Relaxed surfaces of Y2MnFeO6 (P21/c)

Miller indices refer to the conventional cell with roughly a = 7.5 Å, b = 5.3 Å, c = 5.7 Å, beta = 90.3°. A slab's termination, or an adsorbate's site, needn't be the most stable one. Unless it was free, the lattice is the bulk crystal's, which may come from another functional.

A (211) slab (12 Fe, 12 Mn, 72 O and 24 Y atoms), relaxed in r2SCAN+U with the first 38 atoms held:
120
Lattice="7.7698 0 0 -1.0536 21.5205 0 0 0 23.0457" pbc="T T F"
O 1.151 10.311 6.539
O 0.616 21.079 6.533
O 5.655 3.009 6.667
O 1.726 4.783 6.717
O 5.881 8.287 6.718
O 5.128 13.765 6.667
O 1.199 15.54 6.715
O 5.353 19.047 6.715
O 3.825 6.441 7.015
O 3.299 17.198 7.013
Y 3.825 4.138 7.378
Y 3.298 14.896 7.376
Y 7.562 4.012 7.486
Mn 1.959 6.456 7.535
Y 7.035 14.77 7.485
Mn 1.432 17.215 7.531
O 4.163 0.598 7.643
Fe 2.114 0.963 7.566
Fe 5.945 1.391 7.615
Mn 5.712 6.668 7.585
O 3.636 11.357 7.648
Fe 1.589 11.72 7.57
Fe 5.419 12.149 7.618
Mn 5.184 17.427 7.581
O 0.21 1.816 7.695
Y 4.067 9.149 7.745
O -0.316 12.573 7.696
Y -0.57 19.806 7.746
Y 3.542 19.911 7.746
Y -0.042 9.044 7.752
O -0.02 6.532 7.945
O -0.546 17.29 7.941
O 2.096 8.211 8.385
O 1.569 18.973 8.376
O 5.534 5.012 8.511
O 5.007 15.771 8.508
O 6.052 10.35 8.567
O 5.526 21.111 8.564
O 2.744 2.7 8.679
O 2.218 13.46 8.68
O 5.085 7.749 9.206
O 4.559 18.508 9.204
O 1.868 0.081 9.299
O 2.435 5.447 9.341
O 1.341 10.841 9.304
O 1.908 16.207 9.339
O 5.765 2.121 9.419
O 5.238 12.881 9.42
O 0.087 3.862 9.686
O -0.441 14.622 9.685
Y 0.11 1.382 9.989
Y -0.417 12.143 9.991
Y 3.818 1.301 10.166
O -0.028 8.571 10.242
Y 3.292 12.062 10.168
O -0.554 19.331 10.236
Mn 2.141 3.83 10.275
Mn 6.025 3.834 10.282
Fe 1.881 9.206 10.269
Fe 5.763 9.219 10.279
O 3.782 9.852 10.318
Mn 1.614 14.59 10.273
Mn 5.498 14.594 10.281
Fe 1.354 19.966 10.263
Fe 5.239 19.978 10.276
O 3.256 20.612 10.311
Y 0.461 6.359 10.388
Y -0.066 17.119 10.384
Y 4.169 6.285 10.562
Y 3.641 17.045 10.559
O 4.195 3.794 10.868
O 3.668 14.555 10.867
O 6.282 5.54 11.127
O 5.755 16.301 11.124
O 1.846 2.216 11.213
O 1.319 12.977 11.214
O 1.884 18.342 11.246
O 2.411 7.582 11.251
O 6.425 10.672 11.347
O 5.898 21.431 11.345
O 1.541 4.963 11.87
O 1.013 15.724 11.867
O 6.526 2.645 12.036
O 5.472 8.07 11.987
O 5.999 13.407 12.036
O 4.946 18.83 11.983
O 1.657 10.223 12.159
O 1.131 20.984 12.153
O 4.307 1.129 12.613
O 3.779 11.892 12.616
Y -0.304 9.263 12.801
Y 3.801 9.383 12.8
Y -0.829 20.025 12.799
Y 3.274 20.143 12.795
O 4.065 5.849 12.861
Fe 6.102 6.268 12.932
O 0.12 7.057 12.903
O 3.538 16.611 12.858
Fe 5.575 17.031 12.929
O -0.406 17.819 12.898
Mn 6.352 0.99 12.966
Mn 2.325 1.206 13.023
Fe 2.167 6.703 12.987
Mn 5.825 11.751 12.967
Mn 1.798 11.968 13.026
Fe 1.64 17.464 12.982
Y 4.488 3.648 13.068
Y 3.961 14.41 13.067
Y 0.459 3.525 13.171
Y -0.068 14.287 13.172
O 0.456 1.22 13.539
O -0.071 11.985 13.541
O 2.556 2.884 13.836
O 5.656 10.13 13.832
O 2.029 13.648 13.837
O 5.128 20.889 13.829
O 6.396 4.65 13.88
O 5.869 15.413 13.879
O 2.597 8.12 14.01
O 2.068 18.882 14.005
